Relaxed structures: Cmcm ZrSi2(001) on Pm-3m TiTc(110)

3 cells of ZrSi2(001) on 6 of TiTc(110), with [3-10] along [2-21]; the film is strained by +2.1% and −3.2% in the plane and +0.7% along its normal. The learned potential PET-MAD placed the film on the substrate, for up to three pairs of terminations. DFT then relaxed up to 6 Å on each side of the interface, with the rest of the substrate held and the rest of the film rigid, and the same atoms of each slab alone.

The interface (42 Si, 36 Tc, 36 Ti and 21 Zr atoms), relaxed in r2SCAN+rVV10:
135
Lattice="3.088 8.7343 0 -9.2641 0 0 0 0 38.4" pbc="T T F"
Tc -7.718 4.365 7.114
Tc -4.63 4.365 7.114
Tc -1.542 4.365 7.114
Tc -4.63 8.732 7.114
Tc -1.542 8.732 7.114
Tc 1.546 8.732 7.114
Ti -6.174 2.178 7.176
Ti -3.086 2.178 7.176
Ti 0.002 2.178 7.176
Ti -6.174 6.545 7.176
Ti -3.086 6.545 7.176
Ti 0.002 6.545 7.176
Tc -7.717 2.183 9.243
Tc -4.629 2.183 9.243
Tc -1.541 2.183 9.243
Tc -4.629 6.55 9.243
Tc -1.541 6.55 9.243
Tc 1.547 6.55 9.243
Ti -6.172 4.366 9.262
Ti -3.084 4.366 9.262
Ti 0.004 4.366 9.262
Ti -6.172 8.733 9.262
Ti -3.084 8.733 9.262
Ti 0.004 8.733 9.262
Tc -7.72 -0.001 11.419
Tc -4.632 -0.001 11.419
Tc -1.544 -0.001 11.419
Ti -6.178 2.183 11.422
Ti -3.09 2.183 11.422
Ti -0.002 2.183 11.422
Tc -4.632 4.367 11.419
Tc -1.544 4.367 11.419
Tc 1.544 4.367 11.419
Ti -6.178 6.55 11.422
Ti -3.09 6.55 11.422
Ti -0.002 6.55 11.422
Ti -6.18 0.018 13.576
Ti -3.1 0.003 13.589
Tc -7.719 2.191 13.593
Tc -4.634 2.182 13.616
Tc -1.554 2.172 13.581
Ti -6.186 4.358 13.593
Ti -3.1 4.356 13.575
Ti -0.01 4.372 13.568
Tc -4.651 6.543 13.583
Tc 1.526 6.547 13.596
Tc -1.557 6.564 13.578
Ti 3.078 8.729 13.563
Tc -7.743 0.006 15.75
Ti 0.013 2.195 15.694
Tc -1.553 4.364 15.721
Ti -3.138 6.559 15.68
Tc -4.637 0.025 15.82
Ti -6.163 2.208 15.812
Ti -3.092 2.178 15.78
Tc -4.663 4.362 15.804
Tc 1.53 4.379 15.812
Ti -6.22 6.53 15.765
Ti -0.044 6.547 15.76
Tc 1.5 8.711 15.788
Ti -0.078 0.012 17.723
Ti -0.034 4.323 17.832
Ti -3.103 4.462 17.763
Ti -3.115 8.726 17.792
Tc -1.501 2.203 17.898
Tc -1.656 6.537 17.928
Tc -7.587 2.202 17.995
Ti -6.242 4.407 18.002
Tc -4.762 6.546 17.968
Ti -0.04 8.658 17.975
Tc 1.421 6.526 18.16
Tc -4.534 2.259 18.379
Si -4.48 4.368 19.932
Si -6.262 7.269 19.871
Si -2.516 1.506 19.953
Si -0.498 6.719 19.965
Si -6.017 1.235 20.061
Si 1.281 4.067 20.061
Zr 0.41 1.402 20.199
Zr -3.421 7.088 20.21
Zr -1.625 4.163 20.281
Zr 0.987 8.154 21.841
Zr -4.231 2.379 21.943
Si -7.034 2.554 21.943
Zr -6.249 5.266 21.92
Si -5.345 8.063 21.921
Si -1.367 2.197 21.982
Si -3.378 5.117 21.965
Si 0.201 5.437 21.972
Si -1.815 8.415 21.969
Si -5.963 1.106 23.772
Zr -8.796 1.286 23.796
Si -2.516 1.341 23.806
Si 1.248 4.017 23.796
Zr -1.589 4.199 23.817
Si -4.562 4.299 23.815
Si -0.794 6.942 23.756
Zr -3.622 7.115 23.802
Si -6.578 7.216 23.779
Zr -4.205 2.346 25.648
Si -1.231 2.265 25.648
Si -7.012 2.545 25.646
Si -3.289 5.176 25.648
Zr -6.264 5.258 25.648
Si 0.193 5.456 25.646
Si -5.348 8.088 25.648
Zr 0.941 8.169 25.648
Si -1.866 8.367 25.646
Si -5.956 1.106 27.451
Zr -8.766 1.304 27.472
Si -2.514 1.36 27.49
Si 1.25 4.017 27.451
Zr -1.561 4.215 27.472
Si -4.573 4.271 27.49
Si -0.809 6.929 27.451
Zr -3.619 7.126 27.472
Si -6.631 7.183 27.49
Si -1.284 2.227 29.313
Si -3.342 5.138 29.313
Si -5.401 8.049 29.313
Zr -4.185 2.359 29.401
Si -7.006 2.548 29.35
Zr -6.244 5.27 29.401
Si 0.2 5.46 29.35
Zr 0.962 8.182 29.401
Si -1.859 8.371 29.35
Si -6.018 1.062 31.034
Si 1.187 3.973 31.034
Si -0.871 6.885 31.034
Zr -8.772 1.298 31.062
Zr -1.566 4.209 31.062
Zr -3.625 7.121 31.062
Si -2.274 1.528 31.336
Si -4.333 4.439 31.336
Si -6.392 7.351 31.336

The strained slab of Cmcm ZrSi2(001) alone (42 Si and 21 Zr atoms), relaxed in r2SCAN+rVV10:
63
Lattice="3.088 8.7343 0 -9.2641 0 0 0 0 25.6" pbc="T T F"
Si -2.33 1.561 7.114
Si -4.388 4.472 7.114
Si -6.447 7.384 7.114
Si -6.065 1.103 7.346
Zr 0.424 1.324 7.344
Si 1.14 4.014 7.346
Zr -1.635 4.236 7.344
Si -0.919 6.926 7.346
Zr -3.693 7.147 7.344
Zr -4.229 2.401 9.031
Zr -6.288 5.313 9.031
Zr 0.918 8.224 9.031
Si -1.304 2.286 9.111
Si -7.074 2.573 9.053
Si -3.362 5.198 9.111
Si 0.132 5.485 9.053
Si -5.421 8.109 9.111
Si -1.927 8.396 9.053
Si -6.007 1.144 10.928
Si -2.529 1.42 10.937
Si 1.198 4.055 10.928
Si -4.588 4.331 10.937
Si -0.861 6.966 10.928
Si -6.647 7.242 10.937
Zr 0.429 1.327 10.958
Zr -1.63 4.239 10.958
Zr -3.689 7.15 10.958
Si -1.292 2.294 12.802
Zr -4.267 2.375 12.801
Si -7.074 2.573 12.799
Si -3.351 5.205 12.802
Zr -6.326 5.286 12.801
Si 0.132 5.485 12.799
Si -5.41 8.117 12.802
Zr 0.88 8.198 12.801
Si -1.927 8.396 12.799
Si -6.017 1.134 14.605
Zr 0.436 1.332 14.626
Si -2.575 1.388 14.643
Si 1.188 4.046 14.605
Zr -1.622 4.244 14.626
Si -4.634 4.3 14.643
Si -0.871 6.957 14.605
Si -6.693 7.211 14.643
Zr -3.681 7.155 14.626
Si -1.345 2.255 16.466
Si -7.067 2.577 16.503
Si -3.404 5.167 16.466
Si 0.138 5.488 16.503
Si -5.463 8.078 16.466
Si -1.921 8.4 16.503
Zr -4.247 2.388 16.554
Zr -6.305 5.299 16.554
Zr 0.9 8.211 16.554
Si -6.08 1.091 18.187
Zr 0.431 1.327 18.215
Si 1.126 4.002 18.187
Zr -1.628 4.238 18.215
Si -0.933 6.913 18.187
Zr -3.687 7.15 18.215
Si -2.336 1.556 18.49
Si -4.394 4.468 18.49
Si -6.453 7.379 18.49
